Relaxed surfaces of Ba3Fe2O5Br2 (I213)

Miller indices refer to the conventional cell with roughly a = 10.0 Å. A slab's termination, or an adsorbate's site, needn't be the most stable one. Unless it was free, the lattice is the bulk crystal's, which may come from another functional.

A (310) slab (48 Ba, 32 Br, 32 Fe and 80 O atoms), relaxed in r2SCAN+rVV10+U with the first 80 atoms held:
192
Lattice="10.0478 0 0 0 31.7741 0 0 0 28.0873" pbc="T T F"
O 5.136 14.228 11.73
O 0.112 30.115 11.73
O 9.936 14.44 11.801
O 4.912 30.327 11.801
O 7.536 3.611 12.159
O 2.512 19.498 12.159
Fe 9.096 2.576 12.257
Fe 4.072 18.463 12.257
Ba 5.024 7.822 12.361
Ba 0 23.709 12.361
Ba 2.512 3.483 12.544
Fe 0.952 13.095 12.474
Ba 7.536 19.37 12.544
Fe 5.975 28.982 12.474
Br 1.924 6.727 12.616
Br 6.948 22.614 12.616
Ba 5.99 0.794 12.666
O 8.676 0.794 12.666
Br 6.948 10.749 12.716
Ba 0.966 16.681 12.666
O 3.652 16.681 12.666
Br 1.924 26.636 12.716
Ba 7.536 13.993 12.788
Ba 2.512 29.88 12.788
Fe 5.975 4.381 12.859
Fe 0.952 20.268 12.859
Ba 0 9.654 12.972
Ba 5.024 25.541 12.972
Fe 4.072 14.9 13.075
Fe 9.096 30.787 13.075
O 2.512 13.864 13.173
O 7.536 29.752 13.173
O 4.912 3.036 13.531
O 9.936 18.923 13.531
O 0.112 3.248 13.602
O 5.136 19.135 13.602
Br 3.1 10.377 13.832
O 0 12.202 13.821
Br 8.124 26.264 13.832
O 5.024 28.089 13.821
O 6.396 5.56 14.255
Ba 9.082 5.56 14.255
O 1.372 21.447 14.255
Ba 4.058 21.447 14.255
Br 3.1 0.744 14.677
O 5.024 14.806 14.689
Br 8.124 16.631 14.677
O 0 30.693 14.689
O 0.112 7.873 14.908
O 5.136 23.76 14.908
O 4.912 8.085 14.979
O 9.936 23.972 14.979
O 7.536 13.143 15.336
O 2.512 29.031 15.336
Fe 9.096 12.108 15.434
Fe 4.072 27.995 15.434
Ba 0 1.467 15.538
Ba 5.024 17.354 15.538
Fe 5.975 6.74 15.651
Ba 2.512 13.015 15.722
Fe 0.952 22.627 15.651
Ba 7.536 28.902 15.722
Br 6.948 0.372 15.793
Ba 5.99 10.327 15.844
O 8.676 10.327 15.844
Br 1.924 16.259 15.793
Ba 0.966 26.214 15.844
O 3.652 26.214 15.844
Br 1.924 4.394 15.894
Br 6.948 20.281 15.894
Ba 2.512 7.638 15.966
Fe 5.975 13.913 16.036
Ba 7.536 23.525 15.966
Fe 0.952 29.8 16.036
Ba 5.024 3.299 16.149
Ba 0 19.186 16.149
Fe 9.096 8.545 16.253
Fe 4.072 24.432 16.253
O 7.536 7.51 16.351
O 2.512 23.397 16.351
Ba 3.718 2.521 8.143
Ba 8.742 18.408 8.143
O 1.288 2.163 8.206
O 6.312 18.05 8.206
Br 3.213 13.696 8.287
Br 8.237 29.583 8.287
O 5.155 4.488 8.638
O 0.131 20.375 8.638
O 9.746 11.527 8.673
O 4.722 27.414 8.673
O 9.812 5.07 8.788
O 4.788 20.957 8.789
O 2.418 9.749 8.975
O 7.442 25.636 8.975
Fe 0.818 3.616 9.233
Fe 3.962 8.891 9.201
Fe 5.841 19.503 9.233
Fe 8.986 24.778 9.201
Br 6.638 1.137 9.299
Br 6.948 13.283 9.269
Ba 0.124 13.89 9.288
Br 1.614 17.024 9.299
Br 1.924 29.17 9.269
Ba 5.148 29.777 9.288
Ba 7.78 10.162 9.468
Ba 2.756 26.049 9.468
Ba 7.535 4.33 9.624
Ba 0.986 7.086 9.553
O 3.682 7.141 9.592
Ba 2.512 20.217 9.624
Ba 6.01 22.974 9.553
O 8.706 23.029 9.592
Ba 0.032 0.264 9.652
Fe 0.961 10.683 9.679
Ba 5.056 16.151 9.652
Fe 5.985 26.57 9.679
O 2.499 4.323 9.901
Fe 4.114 5.324 9.876
O 7.523 20.21 9.901
Fe 9.138 21.211 9.876
O 5.246 9.684 10.159
O 0.222 25.571 10.159
O 9.982 9.327 10.455
O 4.959 25.214 10.455
O 9.902 2.717 10.602
O 4.878 18.604 10.602
Br 3.072 0.821 10.801
Br 8.096 16.709 10.801
Ba 4.085 12.059 10.941
Ba 9.109 27.946 10.941
O 1.403 11.968 11.028
O 6.426 27.855 11.028
Br 8.056 7.098 11.414
Br 3.032 22.985 11.414
O 4.963 5.273 11.554
O 9.987 21.16 11.554
O 4.893 12.581 16.711
O 9.917 28.468 16.711
O 0.112 12.77 16.772
O 5.136 28.657 16.772
O 4.958 5.871 16.953
O 9.982 21.758 16.953
Br 8.079 4.032 17.086
Br 3.055 19.919 17.086
O 6.456 15.093 17.405
O 1.432 30.98 17.405
Ba 9.088 15.02 17.519
Ba 4.064 30.907 17.519
O 10.002 8.475 17.922
Br 2.95 10.228 17.938
O 4.978 24.362 17.922
Br 7.974 26.115 17.938
O 9.953 1.73 18.078
O 4.929 17.617 18.078
O 5.245 1.375 18.364
O 0.221 17.263 18.364
O 2.365 6.536 18.452
O 7.389 22.423 18.452
Fe 4.086 5.708 18.641
Ba 9.898 11.091 18.606
Fe 9.11 21.595 18.641
Ba 4.874 26.978 18.606
O 3.624 3.855 18.71
O 8.648 19.742 18.71
Fe 0.94 0.35 18.833
Fe 5.964 16.237 18.833
Ba 0.992 3.879 18.948
Ba 7.339 6.776 18.94
Ba 6.016 19.766 18.948
Ba 2.316 22.663 18.94
Fe 0.796 7.243 18.998
Br 6.799 10.015 19.04
Fe 5.82 23.13 18.999
Br 1.775 25.902 19.04
Ba 7.762 0.914 19.072
Ba 2.738 16.801 19.072
Fe 3.946 2.175 19.299
Ba 5.019 12.941 19.259
Br 1.818 13.729 19.269
Fe 8.97 18.062 19.298
Ba 10.042 28.828 19.259
Br 6.842 29.616 19.269
O 2.383 1.335 19.534
O 7.407 17.222 19.534
O 9.762 6.026 19.705
O 4.738 21.913 19.705
O 4.686 15.35 19.779
O 9.71 31.237 19.779
O 5.249 6.111 19.898
O 0.225 21.998 19.898
Br 8.141 13.395 20.148
Br 3.117 29.283 20.148

A (201) slab (36 Ba, 24 Br, 24 Fe and 60 O atoms), relaxed in r2SCAN+rVV10+U with the first 80 atoms held:
144
Lattice="10.0478 0 0 0 22.4677 0 0 0 31.6187" pbc="T T F"
O 4.912 6.89 12.109
O 0.112 17.924 12.209
O 5.024 20.834 12.163
Ba 0 15.295 12.319
Br 6.948 10.373 12.394
Ba 2.512 5.876 12.491
Fe 5.975 19.251 12.485
O 7.536 5.513 12.673
Br 3.1 9.321 12.92
Fe 4.072 2.672 13.029
Fe 9.096 6.315 13.336
Br 8.124 22.133 13.446
O 2.512 3.474 13.692
Ba 7.536 3.111 13.874
Fe 0.952 12.204 13.881
Ba 5.024 16.159 14.047
Br 1.924 21.081 13.972
O 0 10.62 14.202
O 5.136 13.531 14.156
O 9.936 2.097 14.256
Ba 5.99 7.864 14.306
O 8.676 7.864 14.306
O 6.396 19.098 14.306
Ba 9.082 19.098 14.306
O 0 5.107 14.41
O 9.936 13.63 14.356
O 5.136 2.197 14.456
Br 1.924 17.114 14.64
Ba 5.024 22.036 14.565
Fe 0.952 3.523 14.732
Ba 7.536 12.617 14.738
O 2.512 12.253 14.92
Br 8.124 16.062 15.166
Fe 9.096 9.413 15.276
Fe 4.072 13.055 15.583
Br 3.1 6.406 15.692
O 7.536 10.214 15.939
Ba 2.512 9.851 16.121
Fe 5.975 18.944 16.127
Br 6.948 5.354 16.219
Ba 0 0.432 16.293
O 5.024 17.361 16.449
O 0.112 20.271 16.403
O 4.912 8.837 16.503
O 1.372 3.37 16.553
Ba 4.058 3.37 16.553
Ba 0.966 14.604 16.553
O 3.652 14.604 16.553
O 4.912 20.371 16.603
O 0.112 8.937 16.703
O 5.024 11.847 16.657
Ba 0 6.308 16.812
Br 6.948 1.386 16.887
Fe 5.975 10.264 16.978
Ba 2.512 19.357 16.985
O 7.536 18.994 17.166
Br 3.1 0.334 17.413
Fe 4.072 16.153 17.523
Fe 9.096 19.795 17.829
Br 8.124 13.146 17.939
O 2.512 16.954 18.186
Fe 0.952 3.217 18.374
Ba 7.536 16.591 18.368
Ba 5.024 7.172 18.54
Br 1.924 12.094 18.465
O 5.136 4.543 18.65
O 0 1.633 18.696
O 9.936 15.578 18.75
O 9.936 4.643 18.85
O 6.396 10.11 18.8
Ba 9.082 10.11 18.8
Ba 5.99 21.344 18.8
O 8.676 21.344 18.8
O 5.136 15.677 18.949
O 0 18.588 18.903
Br 1.924 8.127 19.134
Ba 5.024 13.049 19.059
Ba 7.536 3.63 19.232
Fe 0.952 17.004 19.225
O 2.512 3.266 19.413
Br 4.827 19.329 8.774
Fe 0.913 21.095 9.646
Ba 5.054 2.873 9.714
O 5.304 0.382 9.844
O 0.216 19.426 9.815
Br 1.796 3.858 9.908
O 6.458 5.159 9.872
O 9.795 22.369 9.973
Ba 8.861 5.399 10.128
Ba 6.181 16.801 10.092
Ba 7.368 21.495 10.17
O 8.677 16.668 10.324
O 2.47 21.347 10.552
Br 8.127 2.39 10.77
Fe 9.155 18.304 10.786
Br 3.069 15.335 11.033
Fe 4.135 22.111 11.036
O 7.527 19.109 11.387
Ba 2.622 18.827 11.473
Fe 5.932 5.521 11.597
Br 6.987 14.094 11.646
O 0.07 6.873 11.851
Ba 0.064 9.666 11.929
Ba 0.954 1.158 11.98
O 3.622 1.163 12.036
O 4.936 3.966 12.012
O 1.351 12.097 12.09
O 4.945 17.775 12.083
Ba 3.908 12.362 12.218
Br 8.132 7.049 19.563
Fe 9.188 0.373 19.814
Fe 4.05 4.098 20.057
Br 3.114 19.971 20.168
O 7.546 1.175 20.31
Fe 5.953 9.976 20.624
Ba 2.464 0.89 20.685
Ba 0.24 14.103 20.763
Ba 3.826 16.907 20.847
O 4.902 -0.002 20.896
O 4.76 11.323 20.859
O 0.029 11.633 20.93
O 5.155 8.279 20.968
O 1.314 16.947 21.02
Br 6.883 18.52 20.977
O 0.284 22.115 21.044
Ba 0.891 5.44 21.143
Fe 5.994 1.336 21.219
O 5.037 2.904 21.152
O 3.629 5.553 21.187
Ba 0.02 19.653 21.178
Ba 2.502 10.603 21.505
O 7.551 9.928 21.62
Br 3.192 13.966 21.989
Fe 4.074 7.208 22.052
Fe 9.171 10.631 22.175
Br 7.914 4.092 22.495
O 2.559 8.143 22.608
Ba 7.398 7.546 22.682
O 9.857 6.908 22.947
Br 1.86 2.956 23.204
Ba 4.782 4.247 23.377
O 5.159 6.6 23.41
Fe 0.909 8.231 23.369
O 0.326 9.939 23.419

A (100) slab (24 Ba, 16 Br, 16 Fe and 40 O atoms), relaxed in r2SCAN+rVV10+U with the first 56 atoms held:
96
Lattice="10.0478 0 0 0 10.0478 0 0 0 35.8957" pbc="T T F"
Br 6.948 1.924 12.336
Br 8.124 8.124 12.336
Ba 0 0.966 12.924
O 0 3.652 12.924
O 5.024 6.396 12.924
Ba 5.024 9.082 12.924
Br 3.1 1.924 13.512
Br 1.924 8.124 13.512
O 7.536 5.024 14.064
Fe 9.096 4.072 14.484
Ba 2.512 5.024 14.47
Fe 5.975 5.975 14.484
O 4.912 0.112 15.324
O 0.112 9.936 15.324
Ba 5.99 2.512 15.436
O 8.676 2.512 15.436
O 6.396 7.536 15.436
Ba 9.082 7.536 15.436
O 4.912 4.912 15.548
O 0.112 5.136 15.548
Ba 2.512 0 16.402
Fe 9.096 0.952 16.387
Fe 5.975 9.096 16.387
O 7.536 0 16.808
Br 3.1 3.1 17.36
Br 1.924 6.948 17.36
O 0 1.372 17.948
Ba 0 4.058 17.948
Ba 5.024 5.99 17.948
O 5.024 8.676 17.948
Br 6.948 3.1 18.536
Br 8.124 6.948 18.536
O 2.512 0 19.088
Ba 7.536 0 19.494
Fe 0.952 0.952 19.508
Fe 4.072 9.096 19.508
O 5.136 4.912 20.348
O 9.936 5.136 20.348
O 1.372 2.512 20.46
Ba 4.058 2.512 20.46
Ba 0.966 7.536 20.46
O 3.652 7.536 20.46
O 5.136 0.112 20.572
O 9.936 9.936 20.572
Fe 0.952 4.072 21.411
Ba 7.536 5.024 21.426
Fe 4.072 5.975 21.411
O 2.512 5.024 21.832
Br 6.948 1.924 22.384
Br 8.124 8.124 22.384
Ba 0 0.966 22.972
O 0 3.652 22.972
O 5.024 6.396 22.972
Ba 5.024 9.082 22.972
Br 3.1 1.924 23.56
Br 1.924 8.124 23.56
Ba 5.371 6.196 8.083
Br 6.663 2.878 8.212
Br 8.408 7.088 8.241
O 5.292 8.585 8.272
O 2.345 9.894 9.061
Ba 7.209 9.941 9.374
Fe 3.99 9.07 9.467
Fe 1.041 0.97 9.577
O 9.741 0.078 10.345
O 5.264 5.019 10.276
O 3.522 7.421 10.304
Ba 0.867 7.628 10.3
O 1.489 2.511 10.426
Ba 4.16 2.614 10.495
O 4.929 0.137 10.629
O 10.04 5.333 10.564
Fe 1.016 4.095 11.379
Ba 7.687 4.981 11.353
Fe 4.096 5.978 11.358
O 2.698 4.82 11.809
O 7.722 5.228 24.087
Fe 9.12 4.07 24.538
Ba 2.663 5.067 24.543
Fe 6.04 5.953 24.516
O 5.016 4.715 25.332
O 9.953 9.911 25.267
Ba 9.184 7.434 25.401
O 6.513 7.537 25.469
Ba 5.891 2.42 25.596
O 8.546 2.627 25.592
O 0.24 5.028 25.62
O 4.717 9.97 25.55
Fe 6.065 9.077 26.319
Fe 9.014 0.978 26.429
Ba 2.185 0.107 26.522
O 7.369 0.154 26.834
O 0.268 1.463 27.623
Br 3.384 2.96 27.655
Br 1.639 7.169 27.684
Ba 0.347 3.852 27.813

A (312) slab (48 Ba, 32 Br, 32 Fe and 80 O atoms), relaxed in r2SCAN+rVV10+U with the first 92 atoms held:
192
Lattice="17.4034 0 0 5.8011 21.7058 0 0 0 29.3957" pbc="T T F"
Br 13.392 21.657 12.157
Br 22.094 21.657 12.157
Fe 6.35 11.252 12.546
Fe 15.052 11.252 12.546
Ba 9.594 12.821 12.458
Ba 18.296 12.821 12.458
Ba 3.793 8.736 12.716
Ba 12.495 8.736 12.716
O 3.094 6.202 12.871
Br 6.233 6.202 12.871
Fe 9.954 6.202 12.871
O 11.796 6.202 12.871
Br 14.934 6.202 12.871
Fe 18.656 6.202 12.871
Ba 4.909 14.52 13.026
Ba 13.61 14.52 13.026
O 9.36 7.964 13.114
O 18.062 7.964 13.114
O 5.737 17.02 13.05
O 14.438 17.02 13.05
O 8.044 10.749 13.176
O 16.745 10.749 13.176
Br 10.492 16.147 13.186
Br 19.193 16.147 13.186
Br 4.69 2.507 13.271
Br 13.392 2.507 13.271
Ba 12.495 18.754 13.44
Ba 21.197 18.754 13.44
Ba 2.008 0.626 13.646
Ba 10.71 0.626 13.646
O 9.36 19.485 13.909
O 18.062 19.485 13.909
Fe 9.251 9.596 14.031
Fe 17.953 9.596 14.031
O 5.143 11.416 13.971
O 13.845 11.416 13.971
O 8.637 2.188 14.095
O 17.339 2.188 14.095
O 10.944 10.394 14.152
O 19.646 10.394 14.152
O 11.538 13.351 14.154
O 20.239 13.351 14.154
O 9.36 5.11 14.276
O 18.062 5.11 14.276
Ba 7.809 17.412 14.627
Ba 16.511 17.412 14.627
Fe 3.45 11.71 14.723
Fe 12.152 11.71 14.723
Br 7.591 13.905 14.843
Br 16.293 13.905 14.843
Ba 3.793 5.069 15.144
Ba 12.495 5.069 15.144
Fe 9.251 3.5 15.231
Fe 17.953 3.5 15.231
Ba 6.694 0.984 15.402
Ba 15.395 0.984 15.402
Br 6.233 20.155 15.557
Fe 9.954 20.155 15.557
O 11.796 20.155 15.557
Br 14.934 20.155 15.557
Fe 18.656 20.155 15.557
O 20.497 20.155 15.557
Ba 7.809 6.768 15.712
Ba 16.511 6.768 15.712
O 8.637 9.268 15.736
O 17.339 9.268 15.736
O 3.559 0.212 15.799
O 12.26 0.212 15.799
O 2.242 2.997 15.861
O 10.944 2.997 15.861
Br 4.69 8.395 15.871
Br 13.392 8.395 15.871
Br 4.69 16.461 15.956
Br 13.392 16.461 15.956
Ba 6.694 11.002 16.125
Ba 15.395 11.002 16.125
Ba 10.71 14.58 16.331
Ba 19.411 14.58 16.331
O 3.559 11.732 16.595
O 12.26 11.732 16.595
Fe 3.45 1.844 16.716
Fe 12.152 1.844 16.716
O 8.044 3.664 16.657
O 16.745 3.664 16.657
O 5.143 2.642 16.837
O 13.845 2.642 16.837
O 5.737 5.599 16.84
O 14.438 5.599 16.84
O 8.637 16.141 16.78
O 17.339 16.141 16.78
O 9.36 19.064 16.961
O 18.062 19.064 16.961
Br 7.456 18.069 7.862
Br 16.158 18.069 7.862
Ba 4.989 15.885 8.333
Ba 13.69 15.885 8.333
O 6.142 13.467 8.655
O 14.844 13.468 8.655
O 11.762 17.301 8.976
O 20.463 17.301 8.976
O 12.44 20.565 9.133
O 21.141 20.565 9.133
Ba 4.978 11.533 9.491
Ba 13.68 11.533 9.491
Ba 6.324 20.607 9.66
Ba 15.026 20.607 9.66
Fe 12.175 18.869 9.838
Fe 20.877 18.869 9.838
Ba 9.572 16.481 9.956
Ba 18.273 16.481 9.956
Br 1.598 2.097 10.157
Br 10.299 2.097 10.157
Fe 7.003 14.001 10.206
Fe 15.705 14.001 10.206
Ba 4.878 0.086 10.336
Ba 13.58 0.086 10.336
Br 11.862 13.934 10.308
Br 20.563 13.934 10.308
Br 10.621 10.128 10.355
Br 19.322 10.128 10.355
O 6.223 15.695 10.525
O 14.925 15.695 10.524
O 8.764 14.166 10.573
O 17.465 14.166 10.573
O 5.13 18.625 10.74
O 13.831 18.625 10.74
Ba 7.986 8.154 11.041
Ba 16.688 8.154 11.041
O 10.867 19.243 11.227
O 19.568 19.243 11.227
O 9 5.821 11.331
O 17.701 5.821 11.331
O 5.808 9.872 11.386
O 14.51 9.872 11.386
Fe 6.336 17.354 11.362
Fe 15.038 17.354 11.362
O 6.285 12.785 11.528
O 14.987 12.785 11.528
O 8.48 20.993 11.452
O 17.182 20.993 11.452
O 8.087 17.954 11.607
O 16.789 17.954 11.607
Ba 8.076 3.635 11.945
Ba 16.778 3.635 11.945
Fe 9.171 19.385 12.032
Fe 17.872 19.386 12.032
Ba 10.709 9.648 17.026
Ba 19.411 9.648 17.026
Fe 6.306 3.965 17.204
Fe 15.007 3.965 17.204
Br 10.386 6.445 17.824
Br 19.088 6.445 17.824
Fe 9.3 17.439 17.897
Fe 18.002 17.439 17.897
Ba 12.422 19.217 17.862
Ba 21.124 19.217 17.862
Ba 6.798 14.829 18.028
Ba 15.5 14.828 18.028
O 5.952 12.393 18.145
O 14.654 12.393 18.145
Fe 4.196 12.569 18.093
Fe 12.897 12.57 18.093
Br 9.29 12.262 18.288
Br 17.991 12.262 18.288
Ba 7.887 20.848 18.333
Ba 16.588 20.848 18.333
O 2.661 1.587 18.353
O 11.363 1.587 18.353
O 12.341 14.25 18.392
O 21.043 14.249 18.392
Br 7.696 0.875 18.626
Br 16.398 0.874 18.627
Ba 1.071 3.289 18.571
Ba 9.773 3.289 18.571
O 10.975 17.027 18.658
O 19.677 17.027 18.658
O 5.927 19.44 19.214
O 14.629 19.44 19.214
O 5.27 16.471 19.431
O 13.972 16.471 19.43
O 8.15 17.285 19.448
O 16.852 17.285 19.448
Fe 12.214 15.788 19.461
Fe 20.915 15.788 19.461
Fe 6.411 17.829 19.698
Fe 15.113 17.829 19.698
Br 10.445 20.295 20.395
Br 19.147 20.295 20.395
O 11.58 15.684 21.129
O 20.281 15.683 21.129
Ba 9.973 17.301 21.274
Ba 18.674 17.3 21.274

A (312) slab (48 Ba, 32 Br, 32 Fe and 80 O atoms, net moment 0.9 μB), relaxed in r2SCAN+rVV10+U with the first 80 atoms held:
192
Lattice="17.4034 0 0 5.8011 21.7058 0 0 0 27.9934" pbc="T T F"
Ba 7.809 3.458 11.942
Ba 16.511 3.458 11.942
Fe 9.251 19.462 12.037
Fe 17.953 19.462 12.037
Br 13.392 21.657 12.157
Br 22.094 21.657 12.157
Fe 6.35 11.252 12.546
Fe 15.052 11.252 12.546
Ba 9.594 12.821 12.458
Ba 18.296 12.821 12.458
Ba 3.793 8.736 12.716
Ba 12.495 8.736 12.716
O 3.094 6.202 12.871
Br 6.233 6.202 12.871
Fe 9.954 6.202 12.871
O 11.796 6.202 12.871
Br 14.934 6.202 12.871
Fe 18.656 6.202 12.871
Ba 4.909 14.52 13.026
Ba 13.61 14.52 13.026
O 9.36 7.964 13.114
O 18.062 7.964 13.114
O 5.737 17.02 13.05
O 14.438 17.02 13.05
O 8.044 10.749 13.176
O 16.745 10.749 13.176
Br 10.492 16.147 13.186
Br 19.193 16.147 13.186
Br 4.69 2.507 13.271
Br 13.392 2.507 13.271
Ba 12.495 18.754 13.44
Ba 21.197 18.754 13.44
Ba 2.008 0.626 13.646
Ba 10.71 0.626 13.646
O 9.36 19.485 13.909
O 18.062 19.485 13.909
Fe 9.251 9.596 14.031
Fe 17.953 9.596 14.031
O 5.143 11.416 13.971
O 13.845 11.416 13.971
O 8.637 2.188 14.095
O 17.339 2.188 14.095
O 10.944 10.394 14.152
O 19.646 10.394 14.152
O 11.538 13.351 14.154
O 20.239 13.351 14.154
O 9.36 5.11 14.276
O 18.062 5.11 14.276
Ba 7.809 17.412 14.627
Ba 16.511 17.412 14.627
Fe 3.45 11.71 14.723
Fe 12.152 11.71 14.723
Br 7.591 13.905 14.843
Br 16.293 13.905 14.843
Ba 3.793 5.069 15.144
Ba 12.495 5.069 15.144
Fe 9.251 3.5 15.231
Fe 17.953 3.5 15.231
Ba 6.694 0.984 15.402
Ba 15.395 0.984 15.402
Br 6.233 20.155 15.557
Fe 9.954 20.155 15.557
O 11.796 20.155 15.557
Br 14.934 20.155 15.557
Fe 18.656 20.155 15.557
O 20.497 20.155 15.557
Ba 7.809 6.768 15.712
Ba 16.511 6.768 15.712
O 8.637 9.268 15.736
O 17.339 9.268 15.736
O 3.559 0.212 15.799
O 12.26 0.212 15.799
O 2.242 2.997 15.861
O 10.944 2.997 15.861
Br 4.69 8.395 15.871
Br 13.392 8.395 15.871
Br 4.69 16.461 15.956
Br 13.392 16.461 15.956
Ba 6.694 11.002 16.125
Ba 15.395 11.002 16.125
Br 7.464 18.049 7.837
Br 16.17 18.048 7.836
Ba 4.965 15.926 8.351
Ba 13.668 15.929 8.353
O 6.097 13.455 8.693
O 14.799 13.456 8.693
O 11.75 17.353 8.963
O 20.456 17.354 8.967
O 12.527 20.596 9.144
O 21.231 20.599 9.147
Br 4.933 7.441 9.367
Br 13.634 7.435 9.379
Ba 4.947 11.397 9.494
Ba 13.649 11.397 9.496
Ba 6.399 20.569 9.698
Ba 15.095 20.567 9.696
Fe 12.194 18.918 9.83
Fe 20.898 18.92 9.834
Ba 9.582 16.55 9.971
Ba 18.286 16.551 9.971
Br 1.641 2.186 10.191
Br 10.339 2.171 10.171
Fe 6.981 13.99 10.189
Fe 15.684 13.989 10.188
Ba 4.965 0.293 10.281
Ba 13.665 0.295 10.272
Br 11.845 13.922 10.285
Br 20.546 13.921 10.285
Br 10.537 10.184 10.427
Br 19.236 10.184 10.425
O 6.263 15.692 10.514
O 14.966 15.69 10.516
O 5.506 2.998 10.595
O 14.201 3.008 10.594
O 8.713 14.196 10.557
O 17.416 14.195 10.556
Ba 12.143 4.866 10.745
O 5.156 18.594 10.705
O 13.856 18.586 10.697
Ba 3.489 4.863 10.766
Ba 16.587 8.144 10.972
Ba 7.871 8.156 10.985
O 9.363 5.596 11.248
O 10.924 19.221 11.243
O 19.627 19.222 11.247
O 18.024 5.615 11.258
O 5.82 9.885 11.42
O 14.522 9.883 11.423
Fe 6.371 17.36 11.373
Fe 15.073 17.359 11.373
O 6.302 12.788 11.508
O 15.004 12.787 11.507
O 8.57 21.078 11.454
O 17.278 21.081 11.457
O 8.089 18.069 11.575
O 16.79 18.072 11.572
Ba 19.375 14.639 16.224
Ba 10.652 14.656 16.226
O 5.812 5.586 16.544
O 13.786 2.695 16.649
O 12.294 11.63 16.609
O 3.572 11.66 16.61
Fe 12.125 1.813 16.74
O 16.785 3.679 16.712
Fe 3.442 1.797 16.76
O 5.093 2.589 16.76
O 8.184 3.694 16.756
O 14.532 5.524 16.776
O 8.726 16.237 16.848
O 17.468 16.236 16.802
Fe 6.342 3.926 17.004
Ba 19.417 9.631 17.05
Ba 10.698 9.63 17.058
O 9.499 19.192 17.125
O 18.191 19.201 17.14
Fe 15.024 3.889 17.2
Br 10.491 6.41 17.804
Br 19.079 6.429 17.826
Ba 12.421 19.228 17.828
Ba 21.091 19.248 17.838
O 14.673 12.559 18.039
Fe 4.197 12.651 18.026
Fe 12.907 12.658 18.007
Fe 9.365 17.526 18.023
Fe 18.073 17.509 18.007
O 5.962 12.538 18.054
Ba 6.939 14.898 18.145
Ba 15.686 14.904 18.15
Br 9.243 12.254 18.182
Br 17.965 12.251 18.203
O 2.577 1.442 18.37
O 11.349 1.49 18.372
O 12.134 14.225 18.38
O 20.881 14.244 18.392
Ba 7.749 20.706 18.363
Ba 16.429 20.751 18.353
Br 7.665 0.754 18.61
Ba 1.108 3.259 18.583
Ba 9.731 3.267 18.616
O 11.074 17.167 18.65
O 19.785 17.179 18.643
Br 16.172 0.977 18.675
Fe 12.341 15.915 19.172
Fe 21.061 15.941 19.174
O 16.778 17.497 19.342
O 14.495 19.372 19.338
O 8.074 17.722 19.353
O 5.721 19.453 19.352
O 5.407 16.327 19.756
O 14.089 16.268 19.769
Fe 15.077 17.789 19.872
Fe 6.352 17.874 19.864
